Relaxed structures from a DFT study of cyclo[CCH(O)CH2CH2CCHCHCH] adsorbed on Rh(211)

They can include metastable forms and reference structures, such as a clean host or a free molecule. Learned potentials proposed many of the starting structures, and made any amorphous part.

A slab (C8H8ORh72), relaxed in rev-vdW-DF2 with the first 36 atoms held:
89
Lattice="10.4379 0 0 -2.0876 10.227 0 0 0 25" pbc="T T F"
Rh 9.394 0.852 6
Rh 7.307 2.557 6
Rh 5.219 4.261 6
Rh 3.131 5.966 6
Rh 1.044 7.67 6
Rh -1.044 9.375 6
Rh 3.479 0 6.778
Rh 1.392 1.704 6.778
Rh -0.696 3.409 6.778
Rh 7.654 5.114 6.778
Rh 5.567 6.818 6.778
Rh 3.479 8.523 6.778
Rh 5.915 0.852 7.556
Rh 3.827 2.557 7.556
Rh 1.74 4.261 7.556
Rh -0.348 5.966 7.556
Rh 8.002 7.67 7.556
Rh 5.915 9.375 7.556
Rh 0 0 8.334
Rh 8.35 1.704 8.334
Rh 6.263 3.409 8.334
Rh 4.175 5.114 8.334
Rh 2.088 6.818 8.334
Rh 0 8.523 8.334
Rh 2.436 0.852 9.112
Rh 0.348 2.557 9.112
Rh 8.698 4.261 9.112
Rh 6.611 5.966 9.112
Rh 4.523 7.67 9.112
Rh 2.436 9.375 9.112
Rh 6.959 0 9.89
Rh 4.871 1.704 9.89
Rh 2.783 3.409 9.89
Rh 0.696 5.114 9.89
Rh -1.392 6.818 9.89
Rh 6.959 8.523 9.89
Rh -1.044 9.365 10.643
Rh 9.373 0.84 10.676
Rh 7.294 2.546 10.684
Rh 5.213 4.251 10.655
Rh 3.121 5.952 10.658
Rh 1.043 7.666 10.654
Rh 1.371 1.683 11.391
Rh 9.709 3.39 11.418
Rh 7.638 5.094 11.407
Rh 5.552 6.78 11.409
Rh 3.471 8.503 11.389
Rh 1.38 10.21 11.393
Rh 5.903 0.854 12.18
Rh 3.842 2.559 12.177
Rh 1.734 4.265 12.171
Rh -0.339 5.976 12.177
Rh 8.002 7.65 12.171
Rh 5.918 9.358 12.172
Rh 4.17 5.094 13.014
Rh 2.09 6.821 13.024
Rh -0.014 8.502 13.021
Rh -2.068 10.2 13.013
Rh 8.395 1.7 13.093
Rh 6.288 3.414 13.194
Rh 2.428 0.819 13.687
Rh 0.41 2.513 13.686
Rh 4.511 7.67 13.698
Rh 2.418 9.344 13.693
Rh 8.761 4.23 13.84
Rh 6.569 6.004 13.751
Rh 4.767 1.62 14.435
Rh 2.782 3.358 14.41
Rh 6.921 8.527 14.409
Rh 4.759 10.13 14.437
Rh 0.712 5.054 14.465
Rh 8.999 6.844 14.497
C 7.175 3.722 15.029
O 7.993 1.424 15.186
C 6.707 5.004 15.617
C -0.776 4.446 15.707
C 7.417 2.514 15.917
H -0.183 2.39 16.098
H 5.696 5.027 16.054
C 7.672 5.921 16.218
H 6.432 2.191 16.334
C 9.081 5.673 16.275
C 9.76 3.239 16.61
H 7.264 6.716 16.851
C 8.365 2.804 17.093
H -0.787 6.204 17.052
H -0.051 3.492 17.486
H 8.45 1.885 17.694
H 7.916 3.583 17.731

A slab (C8H8ORh72), relaxed in rev-vdW-DF2 with the first 36 atoms held:
89
Lattice="10.4379 0 0 -2.0876 10.227 0 0 0 25" pbc="T T F"
Rh 9.394 0.852 6
Rh 7.307 2.557 6
Rh 5.219 4.261 6
Rh 3.131 5.966 6
Rh 1.044 7.67 6
Rh -1.044 9.375 6
Rh 3.479 0 6.778
Rh 1.392 1.704 6.778
Rh -0.696 3.409 6.778
Rh 7.654 5.114 6.778
Rh 5.567 6.818 6.778
Rh 3.479 8.523 6.778
Rh 5.915 0.852 7.556
Rh 3.827 2.557 7.556
Rh 1.74 4.261 7.556
Rh -0.348 5.966 7.556
Rh 8.002 7.67 7.556
Rh 5.915 9.375 7.556
Rh 0 0 8.334
Rh 8.35 1.704 8.334
Rh 6.263 3.409 8.334
Rh 4.175 5.114 8.334
Rh 2.088 6.818 8.334
Rh 0 8.523 8.334
Rh 2.436 0.852 9.112
Rh 0.348 2.557 9.112
Rh 8.698 4.261 9.112
Rh 6.611 5.966 9.112
Rh 4.523 7.67 9.112
Rh 2.436 9.375 9.112
Rh 6.959 0 9.89
Rh 4.871 1.704 9.89
Rh 2.783 3.409 9.89
Rh 0.696 5.114 9.89
Rh -1.392 6.818 9.89
Rh 6.959 8.523 9.89
Rh 5.204 4.254 10.639
Rh 3.118 5.963 10.65
Rh 9.383 0.839 10.662
Rh 7.311 2.543 10.658
Rh 1.037 7.663 10.661
Rh -1.055 9.36 10.66
Rh 1.364 1.679 11.404
Rh 9.722 3.385 11.417
Rh 7.648 5.082 11.417
Rh 5.548 6.801 11.393
Rh 3.465 8.51 11.396
Rh 1.377 10.211 11.394
Rh 5.918 0.855 12.171
Rh 3.835 2.547 12.191
Rh 1.723 4.26 12.17
Rh -0.35 5.964 12.193
Rh 8.008 7.664 12.18
Rh 5.899 9.402 12.205
Rh 6.221 3.429 12.967
Rh 4.146 5.118 13.014
Rh 2.074 6.811 13.035
Rh -0.004 8.515 13.049
Rh 8.351 10.212 13.02
Rh 8.348 1.717 13.213
Rh 2.453 0.837 13.695
Rh 0.4 2.528 13.729
Rh 6.545 5.99 13.671
Rh 4.497 7.67 13.697
Rh 2.406 9.342 13.692
Rh 8.604 4.264 13.877
Rh 2.811 3.367 14.412
Rh 6.91 8.486 14.415
Rh 4.851 1.7 14.452
Rh 0.73 5.066 14.497
Rh 8.951 6.773 14.49
Rh 4.86 10.151 14.485
C 8.486 2.596 15.081
H 5.992 3.951 15.535
C 9.878 2.438 15.596
C 8.647 5.164 15.738
O 6.399 1.423 15.806
H 10.128 1.459 16.038
C 7.37 2.441 16.133
C 0.122 3.578 16.201
C -0.444 4.893 16.266
C 6.617 3.745 16.427
C 7.485 4.984 16.711
H 6.817 5.862 16.68
H 0.987 3.357 16.834
H -0.056 5.563 17.048
H 7.853 2.079 17.064
H 5.928 3.571 17.271
H 7.897 4.927 17.736

A slab (C8H8ORh72), relaxed in rev-vdW-DF2 with the first 36 atoms held:
89
Lattice="10.4379 0 0 -2.0876 10.227 0 0 0 25" pbc="T T F"
Rh 9.394 0.852 6
Rh 7.307 2.557 6
Rh 5.219 4.261 6
Rh 3.131 5.966 6
Rh 1.044 7.67 6
Rh -1.044 9.375 6
Rh 3.479 0 6.778
Rh 1.392 1.704 6.778
Rh -0.696 3.409 6.778
Rh 7.654 5.114 6.778
Rh 5.567 6.818 6.778
Rh 3.479 8.523 6.778
Rh 5.915 0.852 7.556
Rh 3.827 2.557 7.556
Rh 1.74 4.261 7.556
Rh -0.348 5.966 7.556
Rh 8.002 7.67 7.556
Rh 5.915 9.375 7.556
Rh 0 0 8.334
Rh 8.35 1.704 8.334
Rh 6.263 3.409 8.334
Rh 4.175 5.114 8.334
Rh 2.088 6.818 8.334
Rh 0 8.523 8.334
Rh 2.436 0.852 9.112
Rh 0.348 2.557 9.112
Rh 8.698 4.261 9.112
Rh 6.611 5.966 9.112
Rh 4.523 7.67 9.112
Rh 2.436 9.375 9.112
Rh 6.959 0 9.89
Rh 4.871 1.704 9.89
Rh 2.783 3.409 9.89
Rh 0.696 5.114 9.89
Rh -1.392 6.818 9.89
Rh 6.959 8.523 9.89
Rh 1.028 7.661 10.644
Rh -1.055 9.373 10.648
Rh 9.391 0.85 10.654
Rh 7.295 2.544 10.659
Rh 5.212 4.245 10.651
Rh 3.131 5.954 10.653
Rh 1.376 1.692 11.397
Rh 9.724 3.393 11.395
Rh 7.619 5.096 11.425
Rh 5.552 6.795 11.41
Rh 3.475 8.499 11.411
Rh 1.374 10.21 11.397
Rh 5.918 0.848 12.182
Rh 3.809 2.581 12.204
Rh 1.737 4.262 12.174
Rh -0.347 5.95 12.195
Rh 7.986 7.66 12.171
Rh 5.919 9.385 12.181
Rh 10.425 -0.001 13.028
Rh 8.344 1.694 13.045
Rh 6.263 3.39 13.016
Rh 2.037 6.848 12.972
Rh -0.031 8.529 13.022
Rh 4.158 5.13 13.12
Rh 2.412 0.857 13.698
Rh 0.317 2.518 13.694
Rh 8.699 4.233 13.698
Rh 2.377 9.402 13.681
Rh 6.653 5.928 13.79
Rh 4.476 7.689 13.827
Rh 4.83 1.674 14.417
Rh -1.359 6.777 14.412
Rh 2.772 3.358 14.487
Rh 0.629 5.036 14.471
Rh 7.015 8.499 14.468
Rh 4.795 10.171 14.505
C 4.217 6.001 14.958
H 2.236 6.769 15.138
C 5.521 5.692 15.588
C 2.922 6.109 15.745
C 4.571 8.53 15.73
O 2.231 4.852 15.873
H 5.691 4.675 15.966
C 6.309 6.743 16.179
C 5.901 8.124 16.228
H 2.479 8.81 16.237
C 3.394 8.372 16.682
H 7.171 6.444 16.783
C 3.102 6.891 17.045
H 6.364 8.733 17.02
H 2.17 6.835 17.628
H 3.604 8.946 17.604
H 3.913 6.458 17.654

A slab (C8H8ORh72), relaxed in rev-vdW-DF2 with the first 36 atoms held:
89
Lattice="10.4379 0 0 -2.0876 10.227 0 0 0 25" pbc="T T F"
Rh 9.394 0.852 6
Rh 7.307 2.557 6
Rh 5.219 4.261 6
Rh 3.131 5.966 6
Rh 1.044 7.67 6
Rh -1.044 9.375 6
Rh 3.479 0 6.778
Rh 1.392 1.704 6.778
Rh -0.696 3.409 6.778
Rh 7.654 5.114 6.778
Rh 5.567 6.818 6.778
Rh 3.479 8.523 6.778
Rh 5.915 0.852 7.556
Rh 3.827 2.557 7.556
Rh 1.74 4.261 7.556
Rh -0.348 5.966 7.556
Rh 8.002 7.67 7.556
Rh 5.915 9.375 7.556
Rh 0 0 8.334
Rh 8.35 1.704 8.334
Rh 6.263 3.409 8.334
Rh 4.175 5.114 8.334
Rh 2.088 6.818 8.334
Rh 0 8.523 8.334
Rh 2.436 0.852 9.112
Rh 0.348 2.557 9.112
Rh 8.698 4.261 9.112
Rh 6.611 5.966 9.112
Rh 4.523 7.67 9.112
Rh 2.436 9.375 9.112
Rh 6.959 0 9.89
Rh 4.871 1.704 9.89
Rh 2.783 3.409 9.89
Rh 0.696 5.114 9.89
Rh -1.392 6.818 9.89
Rh 6.959 8.523 9.89
Rh 5.215 4.256 10.648
Rh 3.137 5.967 10.644
Rh 9.384 0.842 10.668
Rh 7.3 2.544 10.662
Rh 1.031 7.658 10.65
Rh -1.051 9.362 10.654
Rh 1.372 1.687 11.412
Rh 9.726 3.377 11.413
Rh 7.645 5.088 11.395
Rh 5.555 6.81 11.383
Rh 3.454 8.509 11.397
Rh 1.358 10.217 11.432
Rh 5.93 0.857 12.18
Rh 3.816 2.54 12.166
Rh 1.749 4.272 12.166
Rh -0.332 5.942 12.192
Rh 8.004 7.659 12.172
Rh 5.902 9.377 12.182
Rh 6.265 3.397 13.033
Rh 4.181 5.112 13.02
Rh 2.085 6.793 13.024
Rh 0.009 8.489 12.995
Rh 8.341 10.206 13.054
Rh 8.384 1.694 13.238
Rh 8.656 4.297 13.692
Rh 6.578 5.962 13.687
Rh 4.49 7.637 13.692
Rh 2.422 9.346 13.696
Rh 0.369 2.599 13.848
Rh 2.422 0.761 13.873
Rh 4.875 1.658 14.407
Rh 2.802 3.397 14.42
Rh 8.98 6.794 14.404
Rh 6.872 8.418 14.447
Rh 4.765 10.128 14.436
Rh 0.658 5.18 14.474
C 9.477 1.569 15.005
C 10.131 0.234 15.14
C 1.106 0.125 15.572
C 1.406 2.614 15.658
H 7.398 9.726 15.759
C 1.89 1.263 15.926
H 8.392 3.203 15.909
H -0.673 9.371 15.947
C 8.917 2.279 16.224
O 0.407 4.719 16.354
H 2.703 1.124 16.651
H 8.14 1.637 16.686
C 0.757 3.414 16.758
C -0.469 2.631 17.294
H 1.479 3.501 17.603
H -0.095 1.71 17.773
H 9.491 3.239 18.078

A slab (C8H8ORh72), relaxed in rev-vdW-DF2 with the first 36 atoms held:
89
Lattice="10.4379 0 0 -2.0876 10.227 0 0 0 25" pbc="T T F"
Rh 9.394 0.852 6
Rh 7.307 2.557 6
Rh 5.219 4.261 6
Rh 3.131 5.966 6
Rh 1.044 7.67 6
Rh -1.044 9.375 6
Rh 3.479 0 6.778
Rh 1.392 1.704 6.778
Rh -0.696 3.409 6.778
Rh 7.654 5.114 6.778
Rh 5.567 6.818 6.778
Rh 3.479 8.523 6.778
Rh 5.915 0.852 7.556
Rh 3.827 2.557 7.556
Rh 1.74 4.261 7.556
Rh -0.348 5.966 7.556
Rh 8.002 7.67 7.556
Rh 5.915 9.375 7.556
Rh 0 0 8.334
Rh 8.35 1.704 8.334
Rh 6.263 3.409 8.334
Rh 4.175 5.114 8.334
Rh 2.088 6.818 8.334
Rh 0 8.523 8.334
Rh 2.436 0.852 9.112
Rh 0.348 2.557 9.112
Rh 8.698 4.261 9.112
Rh 6.611 5.966 9.112
Rh 4.523 7.67 9.112
Rh 2.436 9.375 9.112
Rh 6.959 0 9.89
Rh 4.871 1.704 9.89
Rh 2.783 3.409 9.89
Rh 0.696 5.114 9.89
Rh -1.392 6.818 9.89
Rh 6.959 8.523 9.89
Rh 9.381 0.843 10.64
Rh 7.299 2.553 10.649
Rh 5.218 4.26 10.652
Rh 3.122 5.957 10.66
Rh 1.031 7.662 10.664
Rh -1.04 9.363 10.667
Rh 1.369 1.681 11.44
Rh 9.728 3.38 11.416
Rh 7.646 5.096 11.394
Rh 5.554 6.806 11.386
Rh 3.445 8.501 11.401
Rh 1.375 10.205 11.41
Rh 5.897 0.853 12.176
Rh 3.837 2.561 12.176
Rh 1.721 4.237 12.179
Rh -0.348 5.984 12.182
Rh 8.012 7.672 12.185
Rh 5.907 9.372 12.171
Rh 8.323 1.706 13.005
Rh 6.249 3.402 13.025
Rh 4.181 5.116 13.024
Rh 2.087 6.807 13.029
Rh 8.315 10.225 12.967
Rh 0 8.545 13.255
Rh 8.677 4.244 13.686
Rh 6.588 5.945 13.692
Rh 4.523 7.649 13.688
Rh 2.488 9.356 13.741
Rh 2.38 0.87 13.848
Rh 0.298 2.541 13.791
Rh 2.738 3.418 14.438
Rh 0.656 5.11 14.415
Rh 8.974 6.709 14.437
Rh 6.904 8.461 14.418
Rh 4.913 10.19 14.415
Rh 4.913 1.663 14.506
C 0.161 9.478 15.106
C 1.546 9.322 15.631
H 8.479 9.459 15.55
C 2.435 1.843 15.674
O 0.004 2.006 15.694
H 1.798 8.348 16.081
C -0.983 9.428 16.102
C 4.306 0.247 16.236
C 3.73 1.557 16.296
C 1.151 1.749 16.46
H -0.946 8.462 16.646
H 5.164 0.034 16.881
C 1.073 0.351 17.122
H 4.11 2.244 17.065
H 1.207 2.498 17.287
H 0.134 0.293 17.694
H 1.908 0.257 17.836
